Relaxed surfaces of Nd2MgZrO6 (P21/c)

Miller indices refer to the conventional cell with roughly a = 5.6 Å, b = 5.8 Å, c = 9.7 Å, beta = 124.9°. A slab's termination, or an adsorbate's site, needn't be the most stable one. Unless it was free, the lattice is the bulk crystal's, which may come from another functional.

A (111) slab (8 Mg, 16 Nd, 48 O and 8 Zr atoms), relaxed in r2SCAN:
80
Lattice="8.0328 0 0 -0.355 11.3037 0 0 0 26.5021" pbc="T T F"
O 3.57 3.806 7.902
O 7.752 7.53 8.034
O 0.199 1.846 8.132
O 3.638 9.239 8.083
O 5.867 10.973 8.476
Nd 5.941 8.543 8.837
Nd 1.612 8.488 8.925
O 6.038 5.068 9.02
Zr 3.955 5.379 8.951
Zr 3.951 11.021 9.008
Mg 0.055 0.101 9.117
Nd 2.123 2.514 9.116
Nd 6.389 2.72 9.07
Mg -0.083 5.795 9.056
O 2.027 6.183 9.146
O 1.81 11.222 9.354
O 4.384 1.66 9.803
O 0.441 3.959 10.102
O 7.611 9.583 10.133
O 4.584 7.177 10.153
O 7.511 1.203 10.708
O 3.686 4.481 10.7
O 4.221 10.191 10.794
O 7.734 6.677 10.881
O 1.945 8.396 11.263
Nd 1.883 5.808 11.584
O 2.115 2.143 11.654
Nd 5.752 5.733 11.665
Mg 4.111 2.737 11.759
Zr 0.139 2.822 11.829
Mg 3.962 8.411 11.812
Nd 2.144 11.131 11.841
O 6.118 3.372 11.851
Zr -0.047 8.477 11.896
Nd 6.036 11.072 12.119
O 5.973 8.534 12.425
O 4.553 1.044 12.894
O 3.666 6.673 12.87
O 0.213 10.304 12.891
O 0.689 4.405 13.059
O 3.332 9.683 13.443
O 7.855 1.74 13.608
O 3.808 3.785 13.611
O 0.355 7.415 13.632
O 6.08 5.554 14.077
Nd 6.018 3.016 14.383
Zr 4.068 5.612 14.606
Mg 0.265 0.048 14.743
Nd 1.877 2.957 14.661
Mg 0.059 5.677 14.69
O 5.936 10.716 14.651
Zr 3.882 11.266 14.673
O 2.261 0.641 14.848
Nd 6.301 8.356 14.837
Nd 2.137 8.28 14.918
O 2.076 5.692 15.239
O 4.32 7.412 15.621
O 7.832 3.897 15.708
O 4.897 1.581 15.794
O 0.335 9.607 15.802
O 7.47 6.911 16.349
O 4.442 4.505 16.369
O 3.58 10.129 16.4
O -0.008 1.125 16.699
O 2.211 2.866 17.148
Nd 6.02 0.065 17.432
Nd 2.253 0.27 17.386
Mg 4.321 2.684 17.385
O 1.994 7.906 17.356
Mg 4.104 8.293 17.446
Zr 0.07 3.067 17.495
O 6.015 9.02 17.482
Nd 2.409 5.6 17.577
Zr 0.066 8.709 17.552
Nd 6.113 5.545 17.665
O 6.187 3.115 18.026
O 4.177 0.939 18.37
O 0.383 4.849 18.419
O 4.301 6.558 18.468
O 0.451 10.282 18.6

A (010) slab (4 Mg, 8 Nd, 24 O and 4 Zr atoms), relaxed in r2SCAN:
40
Lattice="5.5709 0 0 -0.0713 8.0101 0 0 0 26.545" pbc="T T F"
O 1.837 3.885 8.035
O 1.912 0.152 8.065
O 4.984 1.988 8.622
Nd 2.577 6.105 8.707
Mg 0.123 0.102 9.007
Zr 0.074 3.867 9.009
Nd 2.744 1.947 9.111
O 0.32 6.006 9.06
O 3.904 4.465 10.041
O 3.841 7.586 10.108
O 1.017 3.517 10.702
O 1.034 0.421 10.768
Nd 5.346 6.03 11.449
O 3.354 2.002 11.557
Zr 2.764 0.037 11.818
Mg 2.756 3.977 11.761
O 2.122 6.003 11.928
Nd 0.03 1.965 12.243
O 4.403 4.457 12.977
O 4.355 7.574 12.999
O 1.605 3.568 13.546
O 1.653 0.452 13.568
Nd 2.78 5.97 14.302
O 4.943 1.998 14.617
Zr 5.514 4.042 14.727
Mg -0.065 7.982 14.784
O 0.533 6.007 14.988
Nd 2.597 2.025 15.096
O 3.783 4.426 15.777
O 3.767 7.522 15.843
O 1.091 3.581 16.437
O 1.154 0.46 16.504
Nd 5.494 5.952 17.434
O 3.141 2.001 17.485
Mg 2.872 4.107 17.538
Zr 2.824 7.872 17.536
Nd 5.398 2.1 17.838
O 2.163 5.993 17.923
O 4.662 4.157 18.48
O 4.587 7.89 18.51

A (11-3) slab (8 Mg, 16 Nd, 48 O and 8 Zr atoms), relaxed in r2SCAN:
80
Lattice="8.0328 0 0 0.2561 11.3763 0 0 0 26.4399" pbc="T T F"
O 7.741 0.894 8.016
O 3.957 4.82 8.122
O 0.146 6.483 8.087
O 3.938 10.493 8.101
O 6.142 8.673 8.417
Nd 6.056 11.077 8.807
Nd 2.023 11.232 8.926
Zr 8.004 2.61 9.027
Mg 3.996 3.027 9.04
Nd 6.027 5.632 9.008
Zr 8.009 8.242 9.041
Mg 4.183 8.692 9.016
O 2.059 2.234 9.073
O 6.1 3.322 9.108
Nd 2.229 5.802 9.135
O 2.097 8.454 9.322
O 4.315 6.848 10.045
O 7.887 10.145 10.033
O 0.588 4.384 10.085
O 4.601 1.229 10.188
O 7.476 7.24 10.641
O 7.788 1.749 10.799
O 3.719 3.959 10.821
O 4.593 9.651 10.756
O 2.03 0.021 11.225
Nd 1.906 2.658 11.603
Nd 5.801 2.762 11.676
Zr 4.049 0.038 11.826
O 6.109 5.095 11.796
Mg 0.127 5.627 11.752
Zr 4.106 5.739 11.845
O 2.12 6.313 11.752
Nd 2.54 8.648 11.848
Mg 0.282 11.302 11.79
Nd 6.366 8.74 12.034
O 6.313 11.277 12.399
O 0.557 9.474 12.773
O 3.723 1.763 12.92
O 4.602 7.462 12.912
O 0.701 4.065 13.032
O 3.725 10.161 13.408
O 0.447 1.087 13.52
O 7.856 6.764 13.528
O 3.868 4.752 13.667
O 6.145 2.949 14.041
Nd 6.092 5.487 14.406
Zr 0.12 2.812 14.614
Mg 4.144 2.925 14.65
Nd 1.886 5.579 14.592
Zr 0.32 8.487 14.595
O 6.349 9.132 14.644
O 2.306 7.913 14.687
Mg 4.298 8.6 14.688
Nd 6.401 0.088 14.764
Nd 2.263 0.192 14.837
O 2.139 2.829 15.214
O 4.414 1.101 15.641
O 0.707 10.267 15.619
O 7.865 4.576 15.684
O 4.982 6.987 15.799
O 7.601 1.621 16.252
O 4.571 4.082 16.407
O 8.143 7.379 16.394
O 3.837 9.842 16.355
O 2.328 5.772 17.118
Nd 2.196 8.425 17.305
O 6.359 10.904 17.331
Zr 4.198 0.24 17.413
O 2.11 0.616 17.367
Mg 0.242 5.534 17.424
Zr 4.449 5.985 17.399
Nd 6.431 8.594 17.432
Mg 0.429 11.199 17.4
Nd 2.402 2.995 17.514
Nd 6.402 3.149 17.633
O 6.316 5.553 18.023
O 0.487 3.733 18.339
O 0.468 9.406 18.318
O 4.46 1.956 18.424
O 4.279 7.744 18.353

A (10-1) slab (4 Mg, 8 Nd, 24 O and 4 Zr atoms), relaxed in r2SCAN:
40
Lattice="5.787 0 0 0 8.0105 0 0 0 26.0991" pbc="T T F"
O 4.916 4.212 8.03
O 4.844 7.906 8.004
O 3.029 2.061 8.467
Nd 5.483 2.154 8.846
Nd 0.157 6.016 8.808
Zr 3.029 0.102 8.89
Mg 3.065 4.035 8.927
O 2.574 6.039 9.092
O 1.198 0.492 9.955
O 1.196 3.644 10.052
O 3.953 0.364 10.62
O 4.013 3.621 10.662
O 5.485 6.038 11.025
Nd 2.5 2.026 11.51
Mg 5.768 0.031 11.638
Zr 5.763 4.045 11.704
Nd 3.156 6.048 11.703
O 0.183 2.052 12.268
O 1.651 4.601 12.822
O 1.689 7.576 12.751
O 4.582 4.563 13.348
O 4.545 7.539 13.277
O 3.076 2.077 13.832
Zr 2.87 0.085 14.395
Nd 0.262 6.092 14.396
Mg 2.874 4.098 14.461
Nd 5.393 2.103 14.589
O 2.592 6.102 15.074
O 1.12 0.508 15.437
O 1.059 3.765 15.479
O 4.09 0.485 16.047
O 4.092 3.637 16.144
O 5.468 6.1 17.007
Mg 0.172 0.094 17.172
Zr 0.136 4.027 17.209
Nd 2.59 1.975 17.254
Nd 3.051 6.124 17.291
O 0.136 2.068 17.632
O 1.95 4.233 18.095
O 2.023 7.928 18.069
